Relaxed structures from a DFT study of Ir(cyclo[CCH2CH2CHCHCH2CH2CH])(MeCp) adsorbed on Ir(111)

They can include metastable forms and reference structures, such as a clean host or a free molecule. Learned potentials proposed many of the starting structures, and made any amorphous part.

A slab (C14H18Ir151), relaxed in rev-vdW-DF2 with the first 100 atoms held:
183
Lattice="13.643 0 0 -6.8215 11.8152 0 0 0 30" pbc="T T F"
Ir 1.364 0.788 6
Ir 4.093 0.788 6
Ir 6.821 0.788 6
Ir 9.55 0.788 6
Ir 12.279 0.788 6
Ir 0 3.151 6
Ir 2.729 3.151 6
Ir 5.457 3.151 6
Ir 8.186 3.151 6
Ir 10.914 3.151 6
Ir -1.364 5.514 6
Ir 1.364 5.514 6
Ir 4.093 5.514 6
Ir 6.822 5.514 6
Ir 9.55 5.514 6
Ir -2.729 7.877 6
Ir 0 7.877 6
Ir 2.729 7.877 6
Ir 5.457 7.877 6
Ir 8.186 7.877 6
Ir -4.093 10.24 6
Ir -1.364 10.24 6
Ir 1.364 10.24 6
Ir 4.093 10.24 6
Ir 6.822 10.24 6
Ir 0 0 8.228
Ir 2.729 0 8.228
Ir 5.457 0 8.228
Ir 8.186 0 8.228
Ir 10.914 0 8.228
Ir -1.364 2.363 8.228
Ir 1.364 2.363 8.228
Ir 4.093 2.363 8.228
Ir 6.822 2.363 8.228
Ir 9.55 2.363 8.228
Ir -2.729 4.726 8.228
Ir 0 4.726 8.228
Ir 2.729 4.726 8.228
Ir 5.457 4.726 8.228
Ir 8.186 4.726 8.228
Ir -4.093 7.089 8.228
Ir -1.364 7.089 8.228
Ir 1.364 7.089 8.228
Ir 4.093 7.089 8.228
Ir 6.821 7.089 8.228
Ir -5.457 9.452 8.228
Ir -2.729 9.452 8.228
Ir 0 9.452 8.228
Ir 2.729 9.452 8.228
Ir 5.457 9.452 8.228
Ir 0 1.575 10.456
Ir 2.729 1.575 10.456
Ir 5.457 1.575 10.456
Ir 8.186 1.575 10.456
Ir 10.914 1.575 10.456
Ir -1.364 3.938 10.456
Ir 1.364 3.938 10.456
Ir 4.093 3.938 10.456
Ir 6.822 3.938 10.456
Ir 9.55 3.938 10.456
Ir -2.729 6.301 10.456
Ir 0 6.301 10.456
Ir 2.729 6.301 10.456
Ir 5.457 6.301 10.456
Ir 8.186 6.301 10.456
Ir -4.093 8.665 10.456
Ir -1.364 8.665 10.456
Ir 1.364 8.665 10.456
Ir 4.093 8.665 10.456
Ir 6.821 8.665 10.456
Ir -5.457 11.027 10.456
Ir -2.729 11.027 10.456
Ir 0 11.027 10.456
Ir 2.729 11.027 10.456
Ir 5.457 11.027 10.456
Ir 1.364 0.788 12.684
Ir 4.093 0.788 12.684
Ir 6.821 0.788 12.684
Ir 9.55 0.788 12.684
Ir 12.279 0.788 12.684
Ir 0 3.151 12.684
Ir 2.729 3.151 12.684
Ir 5.457 3.151 12.684
Ir 8.186 3.151 12.684
Ir 10.914 3.151 12.684
Ir -1.364 5.514 12.684
Ir 1.364 5.514 12.684
Ir 4.093 5.514 12.684
Ir 6.822 5.514 12.684
Ir 9.55 5.514 12.684
Ir -2.729 7.877 12.684
Ir 0 7.877 12.684
Ir 2.729 7.877 12.684
Ir 5.457 7.877 12.684
Ir 8.186 7.877 12.684
Ir -4.093 10.24 12.684
Ir -1.364 10.24 12.684
Ir 1.364 10.24 12.684
Ir 4.093 10.24 12.684
Ir 6.822 10.24 12.684
Ir 0.003 0.026 14.922
Ir 2.723 0.001 14.889
Ir 5.459 0.002 14.899
Ir 8.197 0.006 14.896
Ir 10.928 0.013 14.912
Ir -1.349 2.367 14.938
Ir 1.359 2.371 14.909
Ir 4.087 2.377 14.915
Ir 6.824 2.366 14.905
Ir 9.572 2.361 14.914
Ir -2.718 4.72 14.917
Ir -0.035 4.717 14.899
Ir 2.732 4.718 14.912
Ir 5.43 4.709 14.927
Ir 8.187 4.72 14.912
Ir -1.362 7.085 14.892
Ir 1.365 7.087 14.897
Ir 4.097 7.083 14.896
Ir 6.819 7.081 14.904
Ir 9.548 7.084 14.896
Ir -2.729 9.449 14.89
Ir -5.46 9.456 14.898
Ir 0.004 9.455 14.892
Ir 2.738 9.455 14.897
Ir 5.46 9.456 14.903
Ir 1.351 4.014 17.049
Ir 2.77 1.493 17.067
Ir 5.476 1.575 17.079
Ir 8.188 1.567 17.083
Ir 6.819 3.931 17.089
Ir 9.511 3.961 17.071
Ir -2.739 6.338 17.073
Ir 0.01 6.329 17.059
Ir 2.736 6.333 17.077
Ir 5.452 6.308 17.092
Ir 8.185 6.311 17.086
Ir -4.092 8.661 17.085
Ir -1.361 8.674 17.08
Ir 1.365 8.68 17.082
Ir 4.097 8.665 17.086
Ir 6.819 8.652 17.086
Ir -5.442 11.003 17.079
Ir -2.724 11.008 17.066
Ir 0.007 11.025 17.079
Ir 2.726 11.024 17.084
Ir 5.467 11 17.077
Ir 10.944 1.546 17.168
Ir 0.04 1.545 17.303
Ir -1.359 3.998 17.296
Ir 4.076 3.946 17.404
C 11.51 1.911 19.19
Ir 2.015 2.81 19.187
C 11.399 3.389 19.235
C -0.647 1.646 19.346
H 5.168 1.301 19.433
C 3.882 3.951 19.421
H 10.454 3.884 19.495
C -0.962 4.012 19.474
H 2.335 5.472 19.585
H 10.823 1.332 19.825
H 5.951 3.481 19.792
H 0.058 5.899 19.819
H -0.383 0.71 19.853
C -0.013 2.907 19.899
H -1.715 5.999 19.899
H 3.039 0.384 20.084
C 2.782 4.603 20.091
C -0.852 5.36 20.133
C 4.726 1.78 20.337
C 4.969 3.291 20.256
C 3.264 1.411 20.393
H 0.021 2.917 21.005
H 5.265 1.334 21.195
C 2.322 2.054 21.234
H -0.802 5.226 21.23
H 5.001 3.753 21.255
H 1.456 1.446 21.515
C 2.625 4.593 21.6
H 1.649 5.053 21.822
H 3.381 5.248 22.072
C 2.667 3.172 22.217
H 3.658 2.97 22.656
H 1.958 3.129 23.056

A slab (C14H18Ir151), relaxed in rev-vdW-DF2 with the first 100 atoms held:
183
Lattice="13.643 0 0 -6.8215 11.8152 0 0 0 30" pbc="T T F"
Ir 1.364 0.788 6
Ir 4.093 0.788 6
Ir 6.821 0.788 6
Ir 9.55 0.788 6
Ir 12.279 0.788 6
Ir 0 3.151 6
Ir 2.729 3.151 6
Ir 5.457 3.151 6
Ir 8.186 3.151 6
Ir 10.914 3.151 6
Ir -1.364 5.514 6
Ir 1.364 5.514 6
Ir 4.093 5.514 6
Ir 6.822 5.514 6
Ir 9.55 5.514 6
Ir -2.729 7.877 6
Ir 0 7.877 6
Ir 2.729 7.877 6
Ir 5.457 7.877 6
Ir 8.186 7.877 6
Ir -4.093 10.24 6
Ir -1.364 10.24 6
Ir 1.364 10.24 6
Ir 4.093 10.24 6
Ir 6.822 10.24 6
Ir 0 0 8.228
Ir 2.729 0 8.228
Ir 5.457 0 8.228
Ir 8.186 0 8.228
Ir 10.914 0 8.228
Ir -1.364 2.363 8.228
Ir 1.364 2.363 8.228
Ir 4.093 2.363 8.228
Ir 6.822 2.363 8.228
Ir 9.55 2.363 8.228
Ir -2.729 4.726 8.228
Ir 0 4.726 8.228
Ir 2.729 4.726 8.228
Ir 5.457 4.726 8.228
Ir 8.186 4.726 8.228
Ir -4.093 7.089 8.228
Ir -1.364 7.089 8.228
Ir 1.364 7.089 8.228
Ir 4.093 7.089 8.228
Ir 6.821 7.089 8.228
Ir -5.457 9.452 8.228
Ir -2.729 9.452 8.228
Ir 0 9.452 8.228
Ir 2.729 9.452 8.228
Ir 5.457 9.452 8.228
Ir 0 1.575 10.456
Ir 2.729 1.575 10.456
Ir 5.457 1.575 10.456
Ir 8.186 1.575 10.456
Ir 10.914 1.575 10.456
Ir -1.364 3.938 10.456
Ir 1.364 3.938 10.456
Ir 4.093 3.938 10.456
Ir 6.822 3.938 10.456
Ir 9.55 3.938 10.456
Ir -2.729 6.301 10.456
Ir 0 6.301 10.456
Ir 2.729 6.301 10.456
Ir 5.457 6.301 10.456
Ir 8.186 6.301 10.456
Ir -4.093 8.665 10.456
Ir -1.364 8.665 10.456
Ir 1.364 8.665 10.456
Ir 4.093 8.665 10.456
Ir 6.821 8.665 10.456
Ir -5.457 11.027 10.456
Ir -2.729 11.027 10.456
Ir 0 11.027 10.456
Ir 2.729 11.027 10.456
Ir 5.457 11.027 10.456
Ir 1.364 0.788 12.684
Ir 4.093 0.788 12.684
Ir 6.821 0.788 12.684
Ir 9.55 0.788 12.684
Ir 12.279 0.788 12.684
Ir 0 3.151 12.684
Ir 2.729 3.151 12.684
Ir 5.457 3.151 12.684
Ir 8.186 3.151 12.684
Ir 10.914 3.151 12.684
Ir -1.364 5.514 12.684
Ir 1.364 5.514 12.684
Ir 4.093 5.514 12.684
Ir 6.822 5.514 12.684
Ir 9.55 5.514 12.684
Ir -2.729 7.877 12.684
Ir 0 7.877 12.684
Ir 2.729 7.877 12.684
Ir 5.457 7.877 12.684
Ir 8.186 7.877 12.684
Ir -4.093 10.24 12.684
Ir -1.364 10.24 12.684
Ir 1.364 10.24 12.684
Ir 4.093 10.24 12.684
Ir 6.822 10.24 12.684
Ir 2.727 0 14.892
Ir 5.458 0.004 14.89
Ir 8.188 0.017 14.913
Ir 10.907 0.009 14.898
Ir 13.637 0.006 14.894
Ir -1.371 2.403 14.939
Ir 1.359 2.364 14.895
Ir 4.098 2.364 14.898
Ir 6.849 2.358 14.925
Ir -0.009 4.719 14.914
Ir 2.73 4.727 14.895
Ir 5.468 4.721 14.902
Ir 8.211 4.701 14.934
Ir 10.914 4.715 14.931
Ir -1.369 7.075 14.9
Ir 1.355 7.081 14.907
Ir 4.096 7.087 14.891
Ir 6.828 7.083 14.9
Ir 9.549 7.08 14.897
Ir -2.728 9.445 14.891
Ir 0.001 9.449 14.893
Ir 8.184 9.448 14.895
Ir 2.729 9.46 14.902
Ir 5.458 9.455 14.894
Ir 9.562 2.366 14.964
Ir 11.006 1.538 17.101
Ir 0.021 1.559 17.077
Ir 2.729 1.568 17.08
Ir 5.41 1.576 17.077
Ir 1.405 3.929 17.074
Ir 4.093 3.942 17.085
Ir 6.805 3.95 17.085
Ir -2.744 6.338 17.095
Ir 0.047 6.328 17.075
Ir 2.748 6.302 17.08
Ir 5.448 6.309 17.084
Ir 8.156 6.318 17.07
Ir -4.103 8.683 17.07
Ir -1.366 8.681 17.071
Ir 1.362 8.661 17.081
Ir 4.098 8.662 17.079
Ir 6.818 8.669 17.083
Ir -5.455 11.027 17.081
Ir -2.746 11.021 17.076
Ir -0.026 10.994 17.062
Ir 2.734 11.005 17.071
Ir 5.462 11.011 17.079
Ir 8.059 1.517 17.289
Ir -1.305 3.926 17.332
Ir 9.538 4.009 17.328
C -2.605 5.922 19.128
C -1.292 5.226 19.172
C 7.793 1.397 19.346
Ir 9.798 2.005 19.259
C 10.019 4.831 19.329
H -0.361 5.768 19.403
H 0.032 11.267 19.402
C -1.456 3.834 19.538
H 2.173 10.402 19.463
H 7.549 3.541 19.611
H -2.708 6.84 19.723
H 9.079 5.15 19.793
H 0.622 3.362 19.919
C 7.524 0.073 20.042
H -0.476 1.97 20.043
C 10.747 3.701 20.002
C 7.863 2.612 20.105
C -0.382 3.05 20.241
H 4.172 11.525 20.153
C 2.004 11.107 20.3
C 10.041 0.184 20.417
H 6.954 0.252 20.968
H 10.704 3.758 21.106
H 1.905 10.479 21.206
C 10.074 1.304 21.295
H -0.465 3.208 21.332
C 7.897 2.655 21.618
H 11.061 1.606 21.654
H 8.182 3.681 21.901
H 6.886 2.499 22.04
C 8.909 1.657 22.226
H 8.399 0.727 22.522
H 9.315 2.083 23.155
